Relaxed structures: ScTiNi

Films of ScTiNi with (001) faces were cut to different thicknesses. Each has the bulk's composition, and bare surfaces. Indices refer to the conventional cell of the ordered crystal (Pnma). The in-plane lattice was held at the bulk's, and all atoms relaxed.

The (001) surface of ScTiNi (Pnma), 3.7 Å film, relaxed in r2SCAN:
6
Lattice="6.2755 0 0 0 4.3344 0 0 0 15.6243" pbc="T T F"
Sc 5.654 1.084 6.787
Ti 2.695 3.251 6.838
Ni 1.695 1.084 7.585
Ni 4.58 3.251 8.04
Ti 3.58 1.084 8.786
Sc 0.621 3.251 8.837

The (001) surface of ScTiNi (Pnma), 3.7 Å film, relaxed in PBEsol:
6
Lattice="6.2454 0 0 0 4.2735 0 0 0 15.6243" pbc="T T F"
Sc 5.554 1.068 6.809
Ti 2.729 3.205 6.822
Ni 1.675 1.068 7.526
Ni 4.57 3.205 8.098
Ti 3.516 1.068 8.802
Sc 0.691 3.205 8.816

The (001) surface of ScTiNi (Pnma), 3.7 Å film, relaxed in r2SCAN+rVV10:
6
Lattice="6.2532 0 0 0 4.3202 0 0 0 15.6243" pbc="T T F"
Sc 5.629 1.08 6.78
Ti 2.683 3.24 6.833
Ni 1.687 1.08 7.589
Ni 4.566 3.24 8.035
Ti 3.57 1.08 8.792
Sc 0.624 3.24 8.845

The (001) surface of ScTiNi (Pnma), 7.3 Å film, relaxed in r2SCAN:
12
Lattice="6.2755 0 0 0 4.3344 0 0 0 19.2882" pbc="T T F"
Sc 6.114 1.084 6.506
Ti 2.371 3.251 7.222
Ni 4.638 3.251 7.336
Ni 1.657 1.084 8.334
Ti 4.064 1.084 8.473
Sc 6.259 3.251 9.106
Sc 3.121 3.251 10.182
Ti 0.926 1.084 10.815
Ni 4.794 1.084 10.954
Ni 1.5 3.251 11.952
Ti 5.509 3.251 12.066
Sc 2.976 1.084 12.782

The (001) surface of ScTiNi (Pnma), 7.3 Å film, relaxed in PBEsol:
12
Lattice="6.2454 0 0 0 4.2735 0 0 0 19.2882" pbc="T T F"
Sc 6.123 1.068 6.519
Ti 2.315 3.205 7.247
Ni 4.624 3.205 7.323
Ni 1.653 1.068 8.38
Ti 4.048 1.068 8.448
Sc 6.219 3.205 9.125
Sc 3.096 3.205 10.163
Ti 0.925 1.068 10.84
Ni 4.776 1.068 10.908
Ni 1.501 3.205 11.965
Ti 5.438 3.205 12.041
Sc 3 1.068 12.769

The (001) surface of ScTiNi (Pnma), 7.3 Å film, relaxed in r2SCAN+rVV10:
12
Lattice="6.2532 0 0 0 4.3202 0 0 0 19.2882" pbc="T T F"
Sc 6.093 1.08 6.499
Ti 2.356 3.24 7.219
Ni 4.624 3.24 7.338
Ni 1.651 1.08 8.341
Ti 4.05 1.08 8.473
Sc 6.239 3.24 9.111
Sc 3.113 3.24 10.178
Ti 0.924 1.08 10.815
Ni 4.777 1.08 10.948
Ni 1.498 3.24 11.95
Ti 5.482 3.24 12.07
Sc 2.966 1.08 12.789

The (001) surface of ScTiNi (Pnma), 11.0 Å film, relaxed in r2SCAN:
18
Lattice="6.2755 0 0 0 4.3344 0 0 0 22.9521" pbc="T T F"
Sc 6.038 1.084 6.502
Ti 2.272 3.251 7.208
Ni 4.553 3.251 7.329
Ni 1.587 1.084 8.35
Ti 3.96 1.084 8.483
Sc 6.175 3.251 9.102
Sc 3.003 3.251 10.172
Ni 4.853 1.084 10.8
Ti 0.916 1.084 10.888
Ti 5.359 3.251 12.064
Ni 1.422 3.251 12.152
Sc 3.272 1.084 12.78
Sc 0.1 1.084 13.851
Ti 2.316 3.251 14.469
Ni 4.688 3.251 14.603
Ni 1.722 1.084 15.623
Ti 4.003 1.084 15.744
Sc 0.237 3.251 16.45

The (001) surface of ScTiNi (Pnma), 11.0 Å film, relaxed in PBEsol:
18
Lattice="6.2454 0 0 0 4.2735 0 0 0 22.9521" pbc="T T F"
Sc 6.057 1.068 6.529
Ti 2.244 3.205 7.243
Ni 4.555 3.205 7.332
Ni 1.596 1.068 8.391
Ti 3.966 1.068 8.483
Sc 6.157 3.205 9.123
Sc 2.999 3.205 10.168
Ni 4.829 1.068 10.799
Ti 0.924 1.068 10.901
Ti 5.322 3.205 12.051
Ni 1.416 3.205 12.153
Sc 3.246 1.068 12.784
Sc 0.089 1.068 13.829
Ti 2.279 3.205 14.47
Ni 4.649 3.205 14.561
Ni 1.691 1.068 15.62
Ti 4.002 1.068 15.709
Sc 0.188 3.205 16.423

The (001) surface of ScTiNi (Pnma), 11.0 Å film, relaxed in r2SCAN+rVV10:
18
Lattice="6.2532 0 0 0 4.3202 0 0 0 22.9521" pbc="T T F"
Sc 6.014 1.08 6.498
Ti 2.261 3.24 7.208
Ni 4.539 3.24 7.335
Ni 1.579 1.08 8.357
Ti 3.948 1.08 8.488
Sc 6.158 3.24 9.108
Sc 2.996 3.24 10.17
Ni 4.834 1.08 10.802
Ti 0.917 1.08 10.89
Ni 1.42 3.24 12.15
Ti 5.336 3.24 12.063
Sc 3.257 1.08 12.782
Sc 0.095 1.08 13.844
Ti 2.305 3.24 14.464
Ni 4.674 3.24 14.595
Ni 1.714 1.08 15.617
Ti 3.993 1.08 15.745
Sc 0.239 3.24 16.454

The (001) surface of ScTiNi (Pnma), 14.7 Å film, relaxed in r2SCAN:
24
Lattice="6.2755 0 0 0 4.3344 0 0 0 26.6161" pbc="T T F"
Sc 6.078 1.084 6.493
Ti 2.31 3.251 7.192
Ni 4.593 3.251 7.317
Ni 1.627 1.084 8.34
Ti 3.993 1.084 8.463
Sc 6.216 3.251 9.095
Sc 3.049 3.251 10.154
Ni 4.895 1.084 10.776
Ti 0.958 1.084 10.882
Ni 1.477 3.251 12.15
Ti 5.419 3.251 12.079
Sc 3.314 1.084 12.771
Sc 0.176 1.084 13.845
Ti 2.281 3.251 14.537
Ni 4.614 3.251 14.466
Ti 4.095 1.084 15.734
Ni 1.758 1.084 15.84
Sc 6.186 3.251 16.462
Sc 3.079 3.251 17.521
Ti 0.856 1.084 18.153
Ni 4.764 1.084 18.276
Ni 1.455 3.251 19.299
Ti 5.447 3.251 19.424
Sc 2.941 1.084 20.123

The (001) surface of ScTiNi (Pnma), 14.7 Å film, relaxed in PBEsol:
24
Lattice="6.2454 0 0 0 4.2735 0 0 0 26.6161" pbc="T T F"
Sc 6.089 1.068 6.53
Ti 2.273 3.205 7.242
Ni 4.588 3.205 7.331
Ni 1.627 1.068 8.393
Ti 3.994 1.068 8.475
Sc 6.189 3.205 9.131
Sc 3.036 3.205 10.161
Ni 4.861 1.068 10.789
Ti 0.954 1.068 10.909
Ti 5.369 3.205 12.084
Ni 1.46 3.205 12.156
Sc 3.277 1.068 12.777
Sc 0.154 1.068 13.839
Ti 2.246 3.205 14.532
Ni 4.583 3.205 14.46
Ti 4.076 1.068 15.707
Ni 1.739 1.068 15.827
Sc 6.159 3.205 16.455
Sc 3.067 3.205 17.485
Ti 0.871 1.068 18.141
Ni 4.75 1.068 18.223
Ni 1.465 3.205 19.285
Ti 5.396 3.205 19.374
Sc 2.967 1.068 20.086

The (001) surface of ScTiNi (Pnma), 14.7 Å film, relaxed in r2SCAN+rVV10:
24
Lattice="6.2532 0 0 0 4.3202 0 0 0 26.6161" pbc="T T F"
Sc 6.055 1.08 6.493
Ti 2.298 3.24 7.197
Ni 4.579 3.24 7.328
Ni 1.618 1.08 8.351
Ti 3.982 1.08 8.474
Sc 6.199 3.24 9.105
Sc 3.041 3.24 10.157
Ni 4.876 1.08 10.784
Ti 0.958 1.08 10.886
Ti 5.396 3.24 12.081
Ni 1.474 3.24 12.152
Sc 3.298 1.08 12.775
Sc 0.171 1.08 13.841
Ti 2.269 3.24 14.535
Ni 4.6 3.24 14.464
Ti 4.085 1.08 15.73
Ni 1.749 1.08 15.832
Sc 6.168 3.24 16.459
Sc 3.072 3.24 17.511
Ti 0.855 1.08 18.142
Ni 4.744 1.08 18.265
Ni 1.452 3.24 19.289
Ti 5.425 3.24 19.419
Sc 2.928 1.08 20.123
